Relaxed surfaces of Te9NiMg7Ca2 (R3m)

Miller indices refer to the conventional cell with roughly a = 4.2 Å, c = 94.0 Å. A slab's termination, or an adsorbate's site, needn't be the most stable one. Unless it was free, the lattice is the bulk crystal's, which may come from another functional.

A (11-20) slab (8 Ca, 28 Mg, 4 Ni and 36 Te atoms), relaxed in RPBE with the first 38 atoms held:
76
Lattice="7.533 0 0 2.511 32.1058 0 0 0 21.5438" pbc="T T F"
Te 3.767 0.044 9.685
Ni 6.278 0.884 9.685
Mg 1.256 1.854 9.685
Te 6.278 3.581 9.685
Mg 1.256 5.269 9.685
Te 3.767 6.996 9.685
Mg 1.256 8.716 9.685
Te 6.278 10.413 9.685
Ca 1.256 12.41 9.685
Te 3.767 14.417 9.685
Mg 8.789 16.103 9.685
Te 6.278 17.804 9.685
Ca 8.789 19.798 9.685
Te 3.767 21.808 9.685
Mg 8.789 23.491 9.685
Te 6.278 25.224 9.685
Mg 8.789 26.933 9.685
Te 3.767 28.67 9.685
Mg 8.789 30.337 9.685
Te 7.533 0.044 11.859
Ni 2.511 0.884 11.859
Mg 5.022 1.854 11.859
Te 2.511 3.581 11.859
Mg 5.022 5.269 11.859
Te 7.533 6.996 11.859
Mg 5.022 8.716 11.859
Te 2.511 10.413 11.859
Ca 5.022 12.41 11.859
Te 7.533 14.417 11.859
Mg 5.022 16.103 11.859
Te 2.511 17.804 11.859
Ca 5.022 19.798 11.859
Te 7.533 21.808 11.859
Mg 5.022 23.491 11.859
Te 2.511 25.224 11.859
Mg 5.022 26.933 11.859
Te 7.533 28.67 11.859
Mg 5.022 30.337 11.859
Te 2.738 3.495 7.116
Te 7.179 6.972 7.243
Te 2.855 25.223 7.24
Te 7.32 28.582 7.308
Te 7.53 0.115 7.44
Te 2.664 10.349 7.4
Te 7.317 14.439 7.376
Te 2.726 17.772 7.375
Te 7.378 21.863 7.402
Mg 5.003 1.742 7.581
Ni 2.459 0.951 7.7
Ca 4.999 12.398 7.662
Ca 5.038 19.82 7.664
Mg 4.996 5.22 7.763
Mg 4.995 8.706 7.816
Mg 5.024 16.11 7.835
Mg 5.051 23.507 7.818
Mg 5.032 26.947 7.8
Mg 5.157 30.395 7.769
Mg 1.229 8.706 13.728
Mg 8.791 16.11 13.709
Mg 8.818 23.507 13.726
Mg 8.799 26.947 13.743
Ni 6.225 0.951 13.844
Mg 1.229 5.22 13.781
Mg 8.923 30.395 13.775
Ca 1.233 12.398 13.882
Ca 8.805 19.82 13.88
Mg 1.236 1.742 13.962
Te 3.764 0.115 14.104
Te 6.43 10.349 14.144
Te 3.612 21.863 14.142
Te 3.551 14.439 14.167
Te 6.493 17.772 14.169
Te 3.553 28.582 14.235
Te 3.413 6.972 14.301
Te 6.622 25.223 14.304
Te 6.504 3.495 14.427

A (11-20) slab (8 Ca, 28 Mg, 4 Ni and 36 Te atoms), relaxed in RPBE with the first 38 atoms held:
76
Lattice="7.533 0 0 2.511 32.1058 0 0 0 21.5438" pbc="T T F"
Te 2.738 3.495 5.866
Te 7.179 6.972 5.993
Te 2.855 25.223 5.99
Te 7.317 14.439 6.126
Te 2.726 17.772 6.125
Te 7.32 28.582 6.058
Te 7.53 0.115 6.19
Te 2.664 10.349 6.15
Te 7.378 21.863 6.152
Mg 5.003 1.742 6.331
Ca 4.999 12.398 6.412
Ca 5.038 19.82 6.414
Ni 2.459 0.951 6.45
Mg 4.996 5.22 6.513
Mg 5.157 30.395 6.519
Mg 4.995 8.706 6.566
Mg 5.024 16.11 6.585
Mg 5.051 23.507 6.568
Mg 5.032 26.947 6.55
Te 3.767 0.044 8.435
Ni 6.278 0.884 8.435
Mg 1.256 1.854 8.435
Te 6.278 3.581 8.435
Mg 1.256 5.269 8.435
Te 3.767 6.996 8.435
Mg 1.256 8.716 8.435
Te 6.278 10.413 8.435
Ca 1.256 12.41 8.435
Te 3.767 14.417 8.435
Mg 8.789 16.103 8.435
Te 6.278 17.804 8.435
Ca 8.789 19.798 8.435
Te 3.767 21.808 8.435
Mg 8.789 23.491 8.435
Te 6.278 25.224 8.435
Mg 8.789 26.933 8.435
Te 3.767 28.67 8.435
Mg 8.789 30.337 8.435
Te 2.684 25.246 10.427
Te 2.572 3.534 10.538
Te 7.313 6.955 10.49
Te 0.034 0.075 10.567
Ni 2.531 0.823 10.566
Mg 5.019 1.892 10.554
Te 2.568 10.46 10.62
Te 7.407 14.35 10.613
Te 2.637 17.864 10.614
Te 7.475 21.737 10.608
Te 7.394 28.814 10.573
Ca 4.99 12.406 10.845
Ca 5.048 19.813 10.846
Mg 5.131 26.929 10.828
Mg 4.882 5.29 10.922
Mg 5.125 23.51 10.891
Mg 4.925 8.712 10.989
Mg 4.836 30.313 11.031
Mg 5.024 16.111 11.055
Mg 8.81 26.981 12.211
Mg 1.146 5.22 12.329
Mg 1.135 8.667 12.299
Mg 8.787 16.109 12.342
Mg 8.88 23.556 12.271
Ni 6.245 0.986 12.543
Mg 8.852 30.452 12.496
Mg 1.244 1.777 12.652
Ca 1.203 12.391 12.654
Ca 8.847 19.83 12.653
Te 3.77 0.193 12.893
Te 3.348 6.968 13.038
Te 6.433 10.32 13.036
Te 3.6 21.93 12.996
Te 6.643 25.251 12.977
Te 6.471 3.533 13.132
Te 3.499 14.449 13.058
Te 6.547 17.771 13.06
Te 3.485 28.586 13.059

A (11-20) slab with H added as an adsorbate (8 Ca, 1 H, 28 Mg, 4 Ni and 36 Te atoms, net moment 1 μB), relaxed in RPBE with the first 38 atoms held:
77
Lattice="7.533 0 0 2.511 32.1058 0 0 0 21.5438" pbc="T T F"
Te 2.738 3.495 5.866
Te 7.179 6.972 5.993
Te 2.855 25.223 5.99
Te 7.317 14.439 6.126
Te 2.726 17.772 6.125
Te 7.32 28.582 6.058
Te 7.53 0.115 6.19
Te 2.664 10.349 6.15
Te 7.378 21.863 6.152
Mg 5.003 1.742 6.331
Ca 4.999 12.398 6.412
Ca 5.038 19.82 6.414
Ni 2.459 0.951 6.45
Mg 4.996 5.22 6.513
Mg 5.157 30.395 6.519
Mg 4.995 8.706 6.566
Mg 5.024 16.11 6.585
Mg 5.051 23.507 6.568
Mg 5.032 26.947 6.55
Te 3.767 0.044 8.435
Ni 6.278 0.884 8.435
Mg 1.256 1.854 8.435
Te 6.278 3.581 8.435
Mg 1.256 5.269 8.435
Te 3.767 6.996 8.435
Mg 1.256 8.716 8.435
Te 6.278 10.413 8.435
Ca 1.256 12.41 8.435
Te 3.767 14.417 8.435
Mg 8.789 16.103 8.435
Te 6.278 17.804 8.435
Ca 8.789 19.798 8.435
Te 3.767 21.808 8.435
Mg 8.789 23.491 8.435
Te 6.278 25.224 8.435
Mg 8.789 26.933 8.435
Te 3.767 28.67 8.435
Mg 8.789 30.337 8.435
Te 2.714 25.236 10.413
Te 0.013 0.066 10.5
Te 2.574 3.495 10.534
Te 7.306 6.962 10.471
Ni 2.51 0.794 10.58
Te 2.565 10.45 10.621
Te 7.403 14.343 10.613
Te 2.637 17.858 10.612
Te 7.478 21.732 10.608
Te 7.48 28.843 10.624
Mg 5.079 1.864 10.686
Ca 4.995 12.384 10.828
Ca 5.053 19.8 10.837
Mg 5.236 26.901 10.832
Mg 4.896 5.239 10.928
Mg 5.123 23.49 10.911
Mg 4.876 30.267 10.95
Mg 4.894 8.672 11.033
Mg 5.017 16.094 11.062
Mg 8.87 26.968 12.213
Mg 1.143 5.192 12.271
Mg 1.126 8.654 12.298
Mg 8.787 16.1 12.34
Mg 8.909 23.546 12.256
Ca 1.199 12.38 12.653
Ca 8.846 19.821 12.653
Mg 9.127 30.485 12.66
Te 3.766 0.135 12.845
Ni 6.292 0.889 12.824
Mg 1.207 1.568 12.791
Te 6.417 3.563 13.02
Te 3.326 6.946 13.037
Te 6.428 10.307 13.04
Te 3.612 21.911 13.002
Te 6.691 25.24 12.981
Te 3.621 28.505 13.034
Te 3.494 14.438 13.059
Te 6.548 17.762 13.059
H 7.389 0.129 13.693

A (11-20) slab with H added as an adsorbate (8 Ca, 1 H, 28 Mg, 4 Ni and 36 Te atoms), relaxed in RPBE with the first 38 atoms held:
77
Lattice="7.533 0 0 2.511 32.1058 0 0 0 21.5438" pbc="T T F"
Te 2.738 3.495 5.866
Te 7.179 6.972 5.993
Te 2.855 25.223 5.99
Te 7.317 14.439 6.126
Te 2.726 17.772 6.125
Te 7.32 28.582 6.058
Te 7.53 0.115 6.19
Te 2.664 10.349 6.15
Te 7.378 21.863 6.152
Mg 5.003 1.742 6.331
Ca 4.999 12.398 6.412
Ca 5.038 19.82 6.414
Ni 2.459 0.951 6.45
Mg 4.996 5.22 6.513
Mg 5.157 30.395 6.519
Mg 4.995 8.706 6.566
Mg 5.024 16.11 6.585
Mg 5.051 23.507 6.568
Mg 5.032 26.947 6.55
Te 3.767 0.044 8.435
Ni 6.278 0.884 8.435
Mg 1.256 1.854 8.435
Te 6.278 3.581 8.435
Mg 1.256 5.269 8.435
Te 3.767 6.996 8.435
Mg 1.256 8.716 8.435
Te 6.278 10.413 8.435
Ca 1.256 12.41 8.435
Te 3.767 14.417 8.435
Mg 8.789 16.103 8.435
Te 6.278 17.804 8.435
Ca 8.789 19.798 8.435
Te 3.767 21.808 8.435
Mg 8.789 23.491 8.435
Te 6.278 25.224 8.435
Mg 8.789 26.933 8.435
Te 3.767 28.67 8.435
Mg 8.789 30.337 8.435
Te 2.511 3.549 10.434
Te 2.692 25.244 10.425
Te 7.406 28.78 10.534
Te 0.052 0.107 10.575
Ni 2.545 0.849 10.595
Mg 5.01 2.054 10.581
Te 7.369 6.855 10.558
Te 2.595 10.446 10.599
Te 7.411 14.35 10.611
Te 2.638 17.865 10.612
Te 7.476 21.739 10.607
Ca 5.003 12.388 10.841
Ca 5.06 19.79 10.84
Mg 5.159 26.881 10.845
Mg 5.099 23.47 10.873
Mg 4.8 5.363 11.014
Mg 5.036 8.702 10.969
Mg 5.016 16.088 11.046
Mg 4.825 30.278 11.005
Mg 8.81 26.966 12.212
Mg 1.157 8.628 12.272
Mg 1.258 16.1 12.341
Mg 8.89 23.547 12.269
Mg 8.85 30.433 12.447
Ni 6.261 1.007 12.492
Ca 1.236 12.37 12.635
Mg 1.349 4.958 12.702
Ca 8.843 19.818 12.653
Te 3.801 0.104 12.798
Mg 1.332 2.005 12.802
Te 6.21 3.56 12.918
Te 6.467 10.325 13.02
Te 3.602 21.919 12.997
Te 6.649 25.243 12.98
Te 3.395 7.028 13.062
Te 3.507 14.456 13.06
Te 6.548 17.766 13.054
Te 3.476 28.586 13.054
H 1.921 3.484 13.762

A (11-20) slab with H added as an adsorbate (8 Ca, 1 H, 28 Mg, 4 Ni and 36 Te atoms), relaxed in RPBE with the first 38 atoms held:
77
Lattice="7.533 0 0 2.511 32.1058 0 0 0 21.5438" pbc="T T F"
Te 2.738 3.495 5.866
Te 7.179 6.972 5.993
Te 2.855 25.223 5.99
Te 7.317 14.439 6.126
Te 2.726 17.772 6.125
Te 7.32 28.582 6.058
Te 7.53 0.115 6.19
Te 2.664 10.349 6.15
Te 7.378 21.863 6.152
Mg 5.003 1.742 6.331
Ca 4.999 12.398 6.412
Ca 5.038 19.82 6.414
Ni 2.459 0.951 6.45
Mg 4.996 5.22 6.513
Mg 5.157 30.395 6.519
Mg 4.995 8.706 6.566
Mg 5.024 16.11 6.585
Mg 5.051 23.507 6.568
Mg 5.032 26.947 6.55
Te 3.767 0.044 8.435
Ni 6.278 0.884 8.435
Mg 1.256 1.854 8.435
Te 6.278 3.581 8.435
Mg 1.256 5.269 8.435
Te 3.767 6.996 8.435
Mg 1.256 8.716 8.435
Te 6.278 10.413 8.435
Ca 1.256 12.41 8.435
Te 3.767 14.417 8.435
Mg 8.789 16.103 8.435
Te 6.278 17.804 8.435
Ca 8.789 19.798 8.435
Te 3.767 21.808 8.435
Mg 8.789 23.491 8.435
Te 6.278 25.224 8.435
Mg 8.789 26.933 8.435
Te 3.767 28.67 8.435
Mg 8.789 30.337 8.435
Te 2.685 25.239 10.43
Te 7.385 28.775 10.545
Te 7.535 0.054 10.561
Ni 2.516 0.791 10.563
Mg 4.983 2.049 10.597
Te 2.577 3.622 10.607
Mg 5.168 5.474 10.64
Te 7.603 6.963 10.565
Te 7.324 14.293 10.626
Te 2.606 17.844 10.608
Te 7.457 21.722 10.607
Ca 4.901 12.236 10.778
Ca 5.057 19.731 10.838
Mg 5.203 26.804 10.833
Te 2.4 10.337 10.856
Mg 5.054 23.402 10.879
Mg 4.939 16.004 11.102
Mg 4.774 30.224 11.053
H 4.124 6.744 11.801
Mg 2.258 6.049 12.206
Mg 8.793 26.946 12.224
Mg 8.72 16.078 12.317
Mg 8.874 23.524 12.261
Ni 6.108 0.886 12.481
Mg 1.098 1.998 12.527
Mg 8.807 30.383 12.506
Mg 8.075 8.85 12.631
Mg 4.079 8.641 12.664
Ca 8.816 19.787 12.655
Te 3.64 0.099 12.83
Ca 1.082 12.42 12.756
Te 6.249 3.429 12.953
Te 3.577 21.894 13.002
Te 6.631 25.217 12.978
Te 3.399 14.441 13.088
Te 6.497 17.752 13.053
Te 3.429 28.558 13.096
Te 6.049 10.597 13.371
Te 2.218 7.63 14.487

A (11-20) slab with H added as an adsorbate (8 Ca, 1 H, 28 Mg, 4 Ni and 36 Te atoms, net moment 1 μB), relaxed in RPBE with the first 38 atoms held:
77
Lattice="7.533 0 0 2.511 32.1058 0 0 0 21.5438" pbc="T T F"
Te 2.738 3.495 5.866
Te 7.179 6.972 5.993
Te 2.855 25.223 5.99
Te 7.317 14.439 6.126
Te 2.726 17.772 6.125
Te 7.32 28.582 6.058
Te 7.53 0.115 6.19
Te 2.664 10.349 6.15
Te 7.378 21.863 6.152
Mg 5.003 1.742 6.331
Ca 4.999 12.398 6.412
Ca 5.038 19.82 6.414
Ni 2.459 0.951 6.45
Mg 4.996 5.22 6.513
Mg 5.157 30.395 6.519
Mg 4.995 8.706 6.566
Mg 5.024 16.11 6.585
Mg 5.051 23.507 6.568
Mg 5.032 26.947 6.55
Te 3.767 0.044 8.435
Ni 6.278 0.884 8.435
Mg 1.256 1.854 8.435
Te 6.278 3.581 8.435
Mg 1.256 5.269 8.435
Te 3.767 6.996 8.435
Mg 1.256 8.716 8.435
Te 6.278 10.413 8.435
Ca 1.256 12.41 8.435
Te 3.767 14.417 8.435
Mg 8.789 16.103 8.435
Te 6.278 17.804 8.435
Ca 8.789 19.798 8.435
Te 3.767 21.808 8.435
Mg 8.789 23.491 8.435
Te 6.278 25.224 8.435
Mg 8.789 26.933 8.435
Te 3.767 28.67 8.435
Mg 8.789 30.337 8.435
Te 2.467 3.522 10.496
Te 2.7 25.326 10.482
Te 0.049 0.169 10.61
Mg 5.084 1.962 10.576
Te 7.335 6.798 10.628
Te 2.588 10.442 10.601
Te 7.411 14.353 10.608
Te 2.64 17.873 10.611
Te 7.475 21.761 10.613
Te 7.332 28.848 10.568
Ni 2.605 0.792 10.685
Mg 5.297 26.796 10.729
Ca 5.071 19.785 10.85
Mg 4.648 30.248 10.843
Mg 4.8 5.218 10.873
Ca 5.015 12.371 10.853
Mg 5.06 23.451 10.902
Mg 5.007 8.662 10.971
Mg 5.013 16.08 11.047
H 5.556 3.528 11.79
Mg 1.183 8.63 12.289
Mg 1.263 16.102 12.336
Mg 8.881 23.594 12.271
Mg 8.813 27.106 12.267
Mg 8.685 30.631 12.437
Mg 1.367 5.204 12.575
Ca 1.233 12.373 12.634
Ca 8.844 19.832 12.648
Mg 1.324 1.811 12.742
Te 4.106 0.553 12.934
Ni 5.86 2.547 13.03
Te 3.518 7.031 13.006
Te 6.484 10.322 13.02
Te 6.551 17.773 13.047
Te 3.591 21.939 13.006
Te 6.645 25.289 12.964
Te 3.511 14.455 13.056
Te 3.304 28.876 13.151
Te 7.685 3.572 14.475

A (11-20) slab with H added as an adsorbate (8 Ca, 1 H, 28 Mg, 4 Ni and 36 Te atoms, net moment 0.7 μB), relaxed in RPBE with the first 38 atoms held:
77
Lattice="7.533 0 0 2.511 32.1058 0 0 0 21.5438" pbc="T T F"
Te 2.738 3.495 5.866
Te 7.179 6.972 5.993
Te 2.855 25.223 5.99
Te 7.317 14.439 6.126
Te 2.726 17.772 6.125
Te 7.32 28.582 6.058
Te 7.53 0.115 6.19
Te 2.664 10.349 6.15
Te 7.378 21.863 6.152
Mg 5.003 1.742 6.331
Ca 4.999 12.398 6.412
Ca 5.038 19.82 6.414
Ni 2.459 0.951 6.45
Mg 4.996 5.22 6.513
Mg 5.157 30.395 6.519
Mg 4.995 8.706 6.566
Mg 5.024 16.11 6.585
Mg 5.051 23.507 6.568
Mg 5.032 26.947 6.55
Te 3.767 0.044 8.435
Ni 6.278 0.884 8.435
Mg 1.256 1.854 8.435
Te 6.278 3.581 8.435
Mg 1.256 5.269 8.435
Te 3.767 6.996 8.435
Mg 1.256 8.716 8.435
Te 6.278 10.413 8.435
Ca 1.256 12.41 8.435
Te 3.767 14.417 8.435
Mg 8.789 16.103 8.435
Te 6.278 17.804 8.435
Ca 8.789 19.798 8.435
Te 3.767 21.808 8.435
Mg 8.789 23.491 8.435
Te 6.278 25.224 8.435
Mg 8.789 26.933 8.435
Te 3.767 28.67 8.435
Mg 8.789 30.337 8.435
Te 0.038 0.03 10.538
Te 2.621 3.562 10.465
Te 7.331 6.996 10.465
Te 2.821 25.241 10.463
Ni 2.586 0.844 10.595
Te 2.588 10.479 10.619
Te 7.429 14.37 10.616
Te 2.683 17.896 10.614
Te 7.552 21.8 10.648
Mg 4.985 27.336 10.637
Te 7.542 28.814 10.643
Mg 5.101 1.813 10.673
Mg 4.9 5.359 10.828
Ca 4.975 12.493 10.843
Ca 5.067 19.938 10.802
Mg 4.984 8.813 10.97
Mg 5.093 16.219 11.074
Mg 5.39 23.749 11.284
H 2.842 0.728 12.135
Mg 5.854 30.833 12.18
Mg 1.176 5.276 12.254
Mg 1.163 8.705 12.298
Mg 1.288 16.156 12.334
Mg 8.987 26.932 12.281
Mg 1.159 1.928 12.395
Mg 9.083 23.54 12.369
Mg 9.333 30.234 12.581
Ca 1.227 12.438 12.66
Ca 8.918 19.872 12.671
Ni 6.345 0.946 12.766
Te 3.372 6.965 12.999
Te 6.464 10.338 13.043
Te 6.447 3.566 13.051
Te 3.529 14.478 13.052
Te 6.603 17.813 13.069
Te 3.753 21.895 13.08
Te 3.927 28.52 13.078
Te 6.995 25.186 13.287
Te 7.619 31.477 14.31
